Relaxed crystal structures

CaHg2O3 (P63/mcm), relaxed in r2SCAN:
{"group": "P6_3/mcm", "cell": {"a": 6.051, "c": 6.399}, "sites": [["Ca", "2b", 0, 0, 0], ["Hg", "4c", "1/3", "2/3", 0.25], ["O", "6g", 0.287, 0, 0.25]]}

CaHg2O3 (C2/c), relaxed in r2SCAN:
{"group": "C2/c", "cell": {"a": 6.195, "b": 3.522, "c": 18.009, "beta": 98.76}, "sites": [["Ca", "4c", 0.25, 0.25, 0], ["Hg", "8f", 0.0682, 0.5027, 0.1626], ["O", "8f", 0.1146, 0.7573, 0.0671], ["O", "4e", 0, 0.1902, 0.25]]}

CaHg2O3 (P-1), relaxed in r2SCAN:
{"group": "P-1", "cell": {"a": 9.409, "b": 3.594, "c": 6.803, "alpha": 104.03, "beta": 65.97, "gamma": 97.86}, "sites": [["Ca", "2i", 0.167, 0.3058, 0.9848], ["Hg", "1d", 0.5, 0, 0], ["Hg", "1b", 0, 0, 0.5], ["Hg", "2i", 0.3298, 0.5941, 0.4832], ["O", "2i", 0.3291, 0.4028, 0.182], ["O", "2i", 0.0086, 0.8409, 0.1948], ["O", "2i", 0.3203, 0.7719, 0.7838]]}

CaHg2O3 (C2/m), relaxed in r2SCAN:
{"group": "C2/m", "cell": {"a": 6.188, "b": 10.7, "c": 6.615, "beta": 108.15}, "sites": [["Ca", "4g", 0, 0.3333, 0], ["Hg", "2a", 0, 0, 0], ["Hg", "2d", 0, 0.5, 0.5], ["Hg", "4h", 0, 0.167, 0.5], ["O", "4i", 0.4043, 0, 0.1872], ["O", "8j", 0.1084, 0.1696, 0.813]]}

Sr3Ca2HgO6 (C2/m), no spin, relaxed in r2SCAN:
{"group": "C2/m", "cell": {"a": 6.125, "b": 10.597, "c": 6.079, "beta": 109.61}, "sites": [["Hg", "2a", 0, 0, 0], ["Ca", "4g", 0, 0.3326, 0], ["Sr", "2d", 0, 0.5, 0.5], ["Sr", "4h", 0, 0.1634, 0.5], ["O", "4i", 0.7346, 0, 0.2401], ["O", "8j", 0.253, 0.1727, 0.2414]]}

CaHg2O3 (C2), relaxed in r2SCAN:
{"group": "C2", "cell": {"a": 6.209, "b": 3.581, "c": 119.298, "beta": 89.25}, "sites": [["Ca", "4c", 0.0988, 0.5189, 0.1869], ["Ca", "4c", 0.7627, 0.5353, 0.2391], ["Ca", "4c", 0.4152, 0.568, 0.2913], ["Ca", "4c", 0.0612, 0.5876, 0.3435], ["Ca", "4c", 0.7059, 0.5975, 0.3956], ["Ca", "4c", 0.3521, 0.6016, 0.4478], ["Ca", "2b", 0, 0.6024, 0.5], ["Hg", "4c", 0.8825, 0.3468, 0.0125], ["Hg", "4c", 0.9913, 0.6908, 0.0374], ["Hg", "4c", 0.1, 0.3481, 0.0624], ["Hg", "4c", 0.8648, 0.3495, 0.0873], ["Hg", "4c", 0.9735, 0.695, 0.1122], ["Hg", "4c", 0.0844, 0.3456, 0.1371], ["Hg", "4c", 0.8587, 0.2854, 0.1626], ["Hg", "4c", 0.4313, 0.5254, 0.213], ["Hg", "4c", 0.0889, 0.5517, 0.2652], ["Hg", "4c", 0.7382, 0.5778, 0.3174], ["Hg", "4c", 0.3836, 0.5926, 0.3696], ["Hg", "4c", 0.029, 0.5996, 0.4217], ["Hg", "4c", 0.676, 0.602, 0.4739], ["O", "2a", 0, 0.0145, 0], ["O", "4c", 0.7708, 0.6848, 0.025], ["O", "4c", 0.2118, 0.6856, 0.0499], ["O", "4c", 0.9824, 0.0163, 0.0748], ["O", "4c", 0.7531, 0.6884, 0.0998], ["O", "4c", 0.1939, 0.6907, 0.1247], ["O", "4c", 0.9695, -0.0025, 0.1492], ["O", "4c", 0.7659, 0.5223, 0.177], ["O", "4c", 0.4302, 0.5161, 0.1965], ["O", "4c", 0.4321, 0.5358, 0.2295], ["O", "4c", 0.0935, 0.5346, 0.2487], ["O", "4c", 0.0843, 0.5687, 0.2816], ["O", "4c", 0.7461, 0.5675, 0.3009], ["O", "4c", 0.7303, 0.5881, 0.3338], ["O", "4c", 0.3923, 0.5874, 0.3531], ["O", "4c", 0.3749, 0.5978, 0.386], ["O", "4c", 0.0369, 0.5974, 0.4053], ["O", "4c", 0.0211, 0.6017, 0.4382], ["O", "4c", 0.683, 0.6016, 0.4574], ["O", "4c", 0.669, 0.6024, 0.4904]]}

CaHg2O3 (Cmcm), relaxed in r2SCAN:
{"group": "Cmcm", "cell": {"a": 3.6, "b": 6.056, "c": 18.239}, "sites": [["Ca", "4a", 0, 0, 0], ["Hg", "8f", 0, 0.4918, 0.1604], ["O", "8f", 0, 0.3305, 0.0652], ["O", "4c", 0, 0.684, 0.25]]}

CaHg2O3 (C2/c), relaxed in r2SCAN+rVV10:
{"group": "C2/c", "cell": {"a": 6.137, "b": 3.485, "c": 17.822, "beta": 100.07}, "sites": [["Ca", "4c", 0.25, 0.25, 0], ["Hg", "8f", 0.0714, 0.4837, 0.1632], ["O", "8f", 0.1196, 0.7573, 0.0685], ["O", "4e", 0, 0.16, 0.25]]}

CaHgO2 (R-3m), no spin, relaxed in r2SCAN:
{"group": "R-3m", "cell": {"a": 3.575, "c": 18.699}, "sites": [["Ca", "3a", 0, 0, 0], ["Hg", "3b", 0, 0, 0.5], ["O", "6c", 0, 0, 0.3949]]}

CaHg2O3 (C2), relaxed in r2SCAN:
{"group": "C2", "cell": {"a": 6.163, "b": 3.597, "c": 36.58, "beta": 94.05}, "sites": [["Ca", "4c", 0.1102, 0, 0.2561], ["Ca", "4c", 0.1993, 0.4989, 0.0854], ["Hg", "2a", 0, 0.999, 0], ["Hg", "2b", 0, 0.7767, 0.5], ["Hg", "4c", 0.0884, 0.1264, 0.4188], ["Hg", "4c", 0.0964, 0.4995, 0.8292], ["Hg", "4c", 0.1463, 0.4879, 0.3355], ["O", "4c", 0.0203, 0.9989, 0.0539], ["O", "4c", 0.0367, 0.4752, 0.6211], ["O", "4c", 0.0702, 0.5002, 0.7753], ["O", "4c", 0.1219, 0.4988, 0.8831], ["O", "4c", 0.2075, 0.0011, 0.7115], ["O", "4c", 0.2094, 0.7821, 0.4594]]}
